Relaxed structures from a DFT study of an ordered monolayer of the silanetriol C11H26O4Si (O-H* + R-Si(OH)3 → O-Si(OH)2R* + H2O, R = 11-hydroxyundecyl) on α-quartz SiO2(0001) with 9.7 geminal silanols per nm²

They can include metastable forms, forms that only their symmetry keeps from distorting, and reference structures, such as a clean host or a free molecule. Many lattices were held, and may come from another functional. Learned potentials proposed many of the starting structures, and made any amorphous part.

A slab (11 C, 28 H, 15 O and 6 Si atoms), relaxed in rev-vdW-DF2 with the first 8 atoms held:
60
Lattice="-0.9199 4.7798 0 -4.5994 1.5933 0 0 0 48" pbc="T T F"
H -4.596 2.296 1.009
O -4.301 3.221 1
H -2.565 3.192 1.192
O -1.658 3.46 1.441
Si -0.493 2.562 2.098
O -4.122 5.293 2.697
O -0.869 1.538 3.291
Si -2.135 0.739 3.89
O -2.538 4.102 4.498
O -2.85 1.565 5.102
Si -2.89 3.071 5.711
O -4.359 3.377 6.325
O -1.822 3.246 6.923
Si -0.513 2.535 7.56
O -4.211 5.295 8.256
O -0.845 1.415 8.702
Si -2.987 5.345 9.338
O -2.483 3.815 9.686
H -3.187 3.358 10.229
O -2.512 1.215 10.759
H -1.59 3.594 11.131
O -4.032 2.961 11.731
H -4.848 3.476 11.94
Si -3.519 1.429 12.04
O -1.068 3.518 11.981
H -1.587 1.585 13.476
C -2.597 1.171 13.633
H -3.386 4.858 13.744
H -3.419 2.843 14.758
H -1.563 4.317 14.805
C -3.171 1.777 14.922
C -5.31 5.846 15.504
H -5.087 4.766 15.613
H -2.377 1.775 15.691
H -0.347 1.149 16.75
C -0.169 0.062 16.865
H -3.188 4.311 16.887
H -3.896 1.57 17.542
C -2.301 4.21 17.54
H -2.134 3.122 17.657
H -1.837 1.135 18.793
C -2.6 4.824 18.908
H -4.703 4.321 18.964
C -3.81 4.214 19.609
H -1.709 4.719 19.557
H -3.653 3.124 19.727
H -4.248 5.927 20.854
H -1.591 2.739 21.038
C -4.091 4.837 20.976
H -3.197 4.733 21.62
C -0.7 2.641 21.687
H -0.541 1.553 21.815
H -1.168 4.367 22.909
C -0.981 3.285 23.044
H -3.053 2.673 23.054
C -2.184 2.681 23.742
H -4.695 4.789 23.7
H -1.977 1.634 24.037
O -2.478 3.486 24.901
H -3.161 3.031 25.427

A slab (11 C, 28 H, 15 O and 6 Si atoms), relaxed in rev-vdW-DF2 with the first 8 atoms held:
60
Lattice="-0.9199 4.7798 0 -4.5994 1.5933 0 0 0 48" pbc="T T F"
H -4.596 2.296 1.009
O -4.301 3.221 1
H -2.565 3.192 1.192
O -1.658 3.46 1.441
Si -0.493 2.562 2.098
O -4.122 5.293 2.697
O -0.869 1.538 3.291
Si -2.135 0.739 3.89
O -2.545 4.099 4.496
O -2.843 1.564 5.107
Si -2.885 3.07 5.714
O -4.356 3.355 6.338
O -1.804 3.263 6.915
Si -5.089 4.159 7.554
O -4.132 5.313 8.191
O -0.831 1.508 8.75
Si -2.976 5.404 9.339
O -2.347 3.93 9.715
H -2.952 3.261 10.112
O -2.623 1.333 10.71
H -1.709 4.159 11.321
O -4.1 3.884 11.9
H -4.72 3.149 12.099
O -1.213 4.426 12.14
Si -4.246 5.506 12.105
H -1.429 1.399 13.486
C -2.518 1.391 13.643
H -2.823 2.449 13.74
H -1.281 3.603 14.848
H -3.53 4.324 14.793
C -3.718 5.403 14.946
C -5.114 5.587 15.539
H -4.406 1.89 15.647
H -2.061 0.946 15.704
H -4.978 3.828 16.786
H -2.771 3.005 16.932
C -5.226 4.901 16.902
C -1.985 3.432 17.584
H -4.448 5.312 17.575
H -2.242 4.502 17.705
H -1.767 1.675 18.828
C -2.026 2.745 18.95
H -4.165 2.434 19.017
H -1.234 3.171 19.596
C -3.371 2.859 19.66
H -3.629 3.929 19.786
H -3.136 1.099 20.893
C -3.395 2.168 21.023
H -1.852 5.044 21.089
C -0.14 0.682 21.739
H -2.602 2.593 21.666
H -0.395 1.75 21.875
H -0.853 3.676 22.948
H -3.23 4.553 23.112
C -1.077 4.75 23.092
H -3.965 1.969 23.747
C -2.415 4.861 23.797
H -1.688 1.128 24.101
O -2.384 3.996 24.949
H -3.187 4.159 25.478

A slab (11 C, 28 H, 15 O and 6 Si atoms), relaxed in rev-vdW-DF2 with the first 8 atoms held:
60
Lattice="-0.9199 4.7798 0 -4.5994 1.5933 0 0 0 48" pbc="T T F"
H -4.596 2.296 1.009
O -4.301 3.221 1
H -2.565 3.192 1.192
O -1.658 3.46 1.441
Si -0.493 2.562 2.098
O -4.122 5.293 2.697
O -0.869 1.538 3.291
Si -2.135 0.739 3.89
O -2.537 4.102 4.498
O -2.85 1.565 5.102
Si -2.89 3.071 5.711
O -4.36 3.378 6.323
O -1.824 3.244 6.925
Si -0.512 2.535 7.559
O -4.207 5.294 8.254
O -0.844 1.415 8.702
Si -2.986 5.345 9.338
O -2.483 3.814 9.687
H -3.191 3.356 10.222
O -2.511 1.216 10.758
H -1.598 3.591 11.137
O -4.042 2.953 11.731
Si -3.52 1.423 12.037
H -4.859 3.46 11.954
O -1.071 3.513 11.984
C -2.63 1.182 13.644
H -1.722 1.806 13.604
H -3.202 4.912 13.662
H -4.426 1.968 14.671
C -3.437 1.537 14.921
H -2.517 3.462 15.225
H -4.574 5.4 15.497
C -2.683 2.532 15.802
H -1.672 2.127 16.008
H -4.402 3.207 16.936
C -3.364 2.87 17.125
H -2.563 4.868 17.285
H -3.451 1.956 17.744
C -2.616 3.95 17.902
H -1.565 3.628 18.048
H -4.283 4.598 19.12
C -3.229 4.29 19.258
H -1.523 1.52 19.362
H -3.263 3.38 19.889
C -1.553 0.612 19.995
H -0.497 0.305 20.125
H -3.205 1.267 21.228
C -2.148 0.962 21.358
H -1.359 2.971 21.436
H -3.092 4.837 21.994
C -1.391 2.072 22.082
H -4.937 3.358 22.22
H -3.05 2.77 23.288
C -2.005 2.435 23.434
H -1.118 4.405 23.456
H -2.046 1.545 24.087
C -1.25 3.543 24.141
H -4.843 4.789 24.443
O -2.018 3.94 25.294
H -1.479 4.554 25.826

A slab (22 C, 60 H, 42 O and 17 Si atoms), relaxed in rev-vdW-DF2 with the first 24 atoms held:
141
Lattice="-12.8783 0 0 0.9199 -4.7798 0 0 0 48" pbc="T T F"
O -7.061 -4.745 1
H -11.955 -4.077 1.009
O -11.66 -3.152 1
H -3.676 -2.483 1.009
O -3.381 -1.558 1
H -8.275 -0.89 1.009
H -5.324 -4.774 1.192
H -9.924 -3.181 1.192
H -1.645 -1.588 1.192
O -4.417 -4.506 1.441
O -9.017 -2.913 1.441
O -0.738 -1.32 1.441
Si -7.852 -3.812 2.098
Si 0.427 -2.218 2.098
Si -4.173 -0.625 2.098
O -2.282 -4.266 2.697
O -6.881 -2.673 2.697
O -11.481 -1.08 2.697
O 0.051 -3.242 3.291
O -4.549 -1.649 3.291
O -9.148 -0.056 3.291
Si -1.215 -4.04 3.89
Si -5.814 -2.447 3.89
Si -10.414 -0.854 3.89
O -5.35 -3.89 4.471
O -9.922 -2.26 4.539
O -1.596 -0.681 4.479
O -1.892 -3.22 5.116
O -6.522 -1.639 5.114
O -11.133 -0.009 5.101
Si -1.933 -1.706 5.7
Si -6.601 -0.127 5.698
Si -10.248 -3.299 5.757
O -3.456 -1.465 6.223
O -7.142 -4.686 6.365
O -11.698 -3.007 6.44
O -4.569 -4.66 6.861
O -9.143 -3.128 6.941
O -0.883 -1.481 6.93
Si -4.137 -0.585 7.403
Si -7.846 -3.854 7.584
Si -12.445 -2.159 7.623
O -2.173 -4.25 7.932
O -6.818 -2.722 8.147
O -11.483 -1.021 8.286
O -4.487 -1.54 8.67
O -9.105 -0.069 8.829
O -0.016 -3.124 8.86
Si -1.309 -4 9.296
Si -5.714 -2.4 9.288
Si -10.328 -0.947 9.46
O -4.961 -3.692 9.938
O -9.735 -2.424 9.86
H -2.143 -1.482 9.99
O -1.723 -0.574 10.039
H -5.332 -4.602 10.109
H -3.228 -3.359 10.278
O -2.267 -3.096 10.3
H -10.42 -2.884 10.425
O -6.397 -1.445 10.447
O -10.88 -0.295 10.845
H -8.38 -3.004 11.325
H -0.877 -1.07 11.506
O -11.618 -3.357 11.606
O -7.69 -3.073 12.03
H -12.261 -2.723 12.022
Si -6.639 -1.774 12.084
Si -11.91 -0.01 12.108
H -4.641 -3.087 12.216
O -0.192 -1.191 12.217
H -6.964 -4.579 12.441
H -4.33 -1.368 12.422
C -4.975 -2.2 12.78
O -7.241 -0.46 12.812
H -9.743 -1.653 13.428
H -9.352 -3.884 13.612
C -10.099 -4.689 13.723
H -3.034 -3.749 13.756
H -2.558 -2.067 13.993
C -10.316 -1.174 14.242
C -4.674 -2.449 14.263
C -3.204 -2.867 14.406
H -10.823 -4.324 14.477
H -11.068 -1.915 14.574
H -5.326 -3.252 14.654
H -4.88 -1.544 14.864
H -8.625 -0.1 15.009
H -8.118 -2.591 15.145
H -1.204 -4.585 15.176
H -0.632 -2.93 15.428
C -9.359 -0.836 15.386
C -2.744 -3.209 15.821
C -1.297 -3.709 15.85
C -8.595 -2.022 15.966
H -3.408 -3.987 16.248
H -9.92 -0.328 16.192
H -6.796 -0.931 16.427
H -9.298 -2.724 16.456
H -2.846 -2.323 16.478
H -0.254 -0.761 16.605
H -6.344 -3.392 16.833
H -11.564 -3.915 16.869
C -7.518 -1.583 16.958
C -0.814 -4.097 17.247
C 0.606 -4.663 17.28
C -6.759 -2.732 17.617
H -7.975 -0.946 17.74
H -2.428 -0.069 17.673
H -0.875 -3.216 17.916
H -4.938 -1.619 17.928
H -11.343 -1.803 18.049
H -7.463 -3.357 18.2
H -4.485 -4.08 18.381
H -10.61 -0.224 18.354
C -5.626 -2.253 18.524
C -11.367 -0.935 18.738
C -12.752 -0.291 18.686
H -0.619 -0.99 19.112
C -4.827 -3.383 19.168
H -2.968 -2.294 19.288
H -6.036 -1.596 19.314
H -11.853 -4.186 19.35
H -9.622 -2.932 19.43
H -2.503 -4.739 19.796
H -5.491 -3.971 19.831
H -8.814 -1.41 19.878
C -3.617 -2.889 19.961
C -10.972 -1.395 20.144
C -9.626 -2.108 20.163
H -0.92 -2.955 20.528
H -11.739 -2.088 20.536
C -2.795 -4.018 20.579
H -3.947 -2.193 20.754
H -10.942 -0.526 20.828
H -3.405 -4.577 21.312
C -1.538 -3.511 21.261
O -9.33 -2.732 21.427
O -0.81 -4.648 21.769
H -1.792 -2.808 22.076
H -9.244 -2.028 22.096
H 0.02 -4.328 22.168

A slab (22 C, 60 H, 42 O and 17 Si atoms), relaxed in rev-vdW-DF2 with the first 24 atoms held:
141
Lattice="-8.2789 -1.5933 0 5.5193 -6.3731 0 0 0 48" pbc="T T F"
H -2.756 -7.263 1.009
O -2.461 -6.338 1
H 0.924 -4.077 1.009
O 1.218 -3.152 1
H -3.676 -2.483 1.009
O -3.381 -1.558 1
H -0.725 -6.367 1.192
H -5.324 -4.774 1.192
H -1.645 -1.588 1.192
O 0.182 -6.099 1.441
O -4.417 -4.506 1.441
O -0.738 -1.32 1.441
Si 1.347 -6.998 2.098
Si -3.253 -5.405 2.098
Si 0.427 -2.218 2.098
O 2.318 -5.86 2.697
O -2.282 -4.266 2.697
O -6.881 -2.673 2.697
O -3.629 -6.429 3.291
O 0.051 -3.242 3.291
O -4.549 -1.649 3.291
Si 3.385 -5.634 3.89
Si -1.215 -4.04 3.89
Si -5.814 -2.447 3.89
O -0.735 -5.47 4.498
O -5.313 -3.879 4.477
O -1.631 -0.673 4.511
O 2.652 -4.812 5.094
O -1.889 -3.196 5.116
O -6.495 -1.639 5.125
Si -1.041 -6.503 5.72
Si 2.629 -3.307 5.701
Si -1.932 -1.696 5.745
O -2.531 -6.316 6.34
O 1.174 -3.011 6.359
O -3.4 -1.448 6.404
O 0.063 -6.269 6.895
O -4.548 -4.718 6.879
O -0.823 -1.442 6.921
Si -3.224 -5.408 7.503
Si 1.378 -6.94 7.562
Si 0.491 -2.152 7.565
O -2.188 -4.235 7.94
O 2.384 -5.792 8.132
O -6.747 -2.673 8.215
O -3.596 -6.331 8.803
O 0.065 -3.124 8.8
O -4.499 -1.491 8.854
Si -1.206 -4.04 9.23
Si 3.43 -5.617 9.365
Si -5.635 -2.51 9.403
O -0.626 -5.447 9.762
O -4.759 -3.853 9.762
O -1.456 -0.617 9.985
H -5.188 -4.677 10.1
H -1.896 -1.514 10.072
H -3.046 -3.414 10.327
O -2.08 -3.181 10.36
H -0.999 -5.8 10.615
O 2.704 -4.769 10.582
O -6.314 -2.02 10.788
H -0.566 -0.554 11.416
O -1.34 -6.204 12.154
H -3.597 -5.41 12.231
Si 2.521 -4.828 12.248
Si -6.865 -1.494 12.24
H 0.56 -3.631 12.327
O -0.146 -0.438 12.322
H -0.544 -5.714 12.483
H -4.813 -4.19 12.535
O 0.925 -4.49 12.61
H 3.607 -6.653 12.927
O 2.672 -6.344 12.852
C -4.49 -5.199 12.851
H -4.795 -2.042 13.306
C -5.826 -1.977 13.704
H -2.052 -4.517 13.819
H -3.175 -3.197 14.115
H -6.085 -2.984 14.074
C -4.041 -5.164 14.321
H -0.383 -6.296 14.45
C -2.867 -4.191 14.489
H -3.735 -6.177 14.648
C -0.31 -7.32 14.856
H -4.878 -4.869 14.984
H -3.693 -1.086 15.032
H -0.335 -3.367 15.336
H -1.209 -7.456 15.485
H -1.523 -2.065 15.486
C -4.559 -0.994 15.71
H 1.057 -5.227 15.876
C -2.32 -4.03 15.905
C -1.179 -3.007 15.958
H -1.967 -5.007 16.29
H -4.557 -1.894 16.355
C 1.146 -6.104 16.548
H 3.305 -6.135 16.518
H -3.132 -3.706 16.585
H 1.265 -1.899 16.868
H -0.029 -0.69 16.938
H 0.325 -6.008 17.284
C 2.493 -6.028 17.264
H 2.558 -3.875 17.308
C -0.689 -2.702 17.371
C 0.365 -1.595 17.441
H -0.286 -3.624 17.834
H 2.604 -6.883 17.96
H -3.443 -6.289 18.019
C 2.673 -4.715 18.022
H -1.555 -2.403 17.991
H -5.584 -1.991 18.427
H -1.376 -7.177 18.495
C -4.268 -6.163 18.746
H -4.311 -4.013 18.653
H 1.852 -4.6 18.757
C 0.756 -1.246 18.878
C -6.498 -1.712 18.987
C -4.151 -4.798 19.419
H -1.984 -4.696 19.445
H 1.164 -2.149 19.371
H -0.149 -0.97 19.449
H 4.122 -5.375 19.497
H -2.86 -2.396 19.729
H 1.303 -6.923 19.82
H -4.98 -4.684 20.144
C -2.83 -4.51 20.134
H 0.078 -5.703 20.242
C -6.115 -1.394 20.436
C 0.485 -6.695 20.521
C -2.797 -3.059 20.613
H -0.647 -2.886 20.892
H -5.739 -2.311 20.922
H -1.495 -7.459 21.002
H -2.706 -5.206 20.986
H -3.7 -2.859 21.217
C -1.582 -2.639 21.425
O -1.55 -1.221 21.641
O 1.129 -6.618 21.812
H -2.456 -0.921 21.881
H -1.564 -3.181 22.394
H 0.466 -6.379 22.485

A slab (22 C, 60 H, 42 O and 17 Si atoms), relaxed in rev-vdW-DF2 with the first 24 atoms held:
141
Lattice="-12.8783 0 0 0.9199 -4.7798 0 0 0 48" pbc="T T F"
O -7.061 -4.745 1
H -11.955 -4.077 1.009
O -11.66 -3.152 1
H -3.676 -2.483 1.009
O -3.381 -1.558 1
H -8.275 -0.89 1.009
H -5.324 -4.774 1.192
H -9.924 -3.181 1.192
H -1.645 -1.588 1.192
O -4.417 -4.506 1.441
O -9.017 -2.913 1.441
O -0.738 -1.32 1.441
Si -7.852 -3.812 2.098
Si 0.427 -2.218 2.098
Si -4.173 -0.625 2.098
O -2.282 -4.266 2.697
O -6.881 -2.673 2.697
O -11.481 -1.08 2.697
O 0.051 -3.242 3.291
O -4.549 -1.649 3.291
O -9.148 -0.056 3.291
Si -1.215 -4.04 3.89
Si -5.814 -2.447 3.89
Si -10.414 -0.854 3.89
O -5.31 -3.884 4.461
O -9.89 -2.27 4.497
O -1.674 -0.684 4.518
O -1.925 -3.208 5.108
O -6.478 -1.634 5.131
O -11.127 -0.031 5.102
Si -10.208 -3.306 5.714
Si -1.994 -1.712 5.742
Si -6.531 -0.113 5.702
O -7.094 -4.674 6.32
O -11.677 -3.011 6.342
O -3.442 -1.477 6.447
O -4.525 -4.627 6.883
O -9.097 -3.139 6.89
O -0.878 -1.485 6.908
Si -7.799 -3.861 7.542
Si -12.412 -2.155 7.509
Si -4.171 -0.565 7.595
O -11.464 -0.967 8.102
O -2.221 -4.22 8.157
O -6.773 -2.787 8.177
O -9.056 -0.156 8.739
O 0.088 -3.129 8.764
O -4.692 -1.432 8.866
Si -10.332 -1.028 9.277
Si -1.32 -3.648 9.393
O -9.763 -2.527 9.539
Si -5.96 -2.248 9.488
H -7.564 -0.75 9.884
H -10.154 -3.194 10.139
O -2.063 -2.393 10.129
H -1.86 -0.912 10.328
O -5.404 -3.431 10.447
O -7.001 -1.363 10.409
O -1.08 -4.722 10.592
O -10.902 -0.341 10.655
H -2.621 -2.537 10.965
H -3.578 -0.064 11.296
O -4.494 -0.286 11.634
Si -4.651 -3.84 11.867
H -8.652 -1.66 11.856
H -12.245 -2.83 11.973
H -4.042 -1.682 12.22
Si -10.827 -0.876 12.245
O -3.619 -2.594 12.253
H -0.31 -1.382 12.327
O -9.471 -1.85 12.363
C -12.286 -1.944 12.639
H -6.886 -4.059 12.843
H -9.623 -3.442 12.889
H -6.91 -1.613 13.128
O -9.802 -4.364 13.221
C -5.859 -4.228 13.218
H -0.519 -4.269 13.539
H -1.655 -2.955 13.853
C -6.706 -0.833 13.88
H -5.702 -3.457 13.995
C 0.428 -2.415 14.097
C -0.721 -3.42 14.222
H -5.683 -1.027 14.253
H -11.518 -2.886 14.457
H -8.25 -3.001 14.678
H 0.241 -1.541 14.75
H -8.678 -0.514 14.681
H -2.793 -1.021 14.979
C -7.719 -0.939 15.024
H -3.016 -4.497 15.337
C -7.975 -2.355 15.529
C -0.942 -3.96 15.633
C -3.003 -0.199 15.693
H -7.386 -0.294 15.86
H -0.009 -4.431 16.001
H -7.052 -2.787 15.956
H -9.86 -4.366 16.101
H -9.984 -1.88 16.152
H -1.157 -3.122 16.327
H -4.1 -2.656 16.423
C -9.098 -2.4 16.564
H -5.287 -1.39 16.768
C -9.505 -3.808 16.989
C -4.342 -1.838 17.132
C -3.231 -0.787 17.086
H -8.62 -4.357 17.36
H -2.288 -1.242 17.445
H -8.801 -1.818 17.458
H -12.324 -0.973 17.61
H -11.463 -3.226 17.688
H -2.546 -4.752 17.799
H -5.348 -4.327 17.875
C -10.593 -3.799 18.062
H -6.591 -3.111 18.199
C -4.56 -2.424 18.529
C -11.978 -0.405 18.498
C -5.631 -3.515 18.575
H -10.225 -3.244 18.949
H -3.608 -2.839 18.91
H -11.123 -0.974 18.906
H -0.154 -4.559 19.118
H -1.034 -2.315 19.104
H -4.836 -1.609 19.227
H -7.478 -1.237 19.253
C -0.223 -0.35 19.533
H -8.771 -0.067 19.621
C -5.841 -4.105 19.973
C -0.707 -1.726 19.982
C -7.788 -0.451 19.961
H -11.835 -4.556 20.414
H -4.883 -4.498 20.359
H 0.121 -2.29 20.445
H -2.696 -1.067 20.521
H -6.174 -3.309 20.666
C -1.859 -1.64 20.963
O -7.924 -1.125 21.226
O -2.273 -2.986 21.281
H -3.038 -2.936 21.882
H -1.543 -1.105 21.88
H -8.283 -0.487 21.87
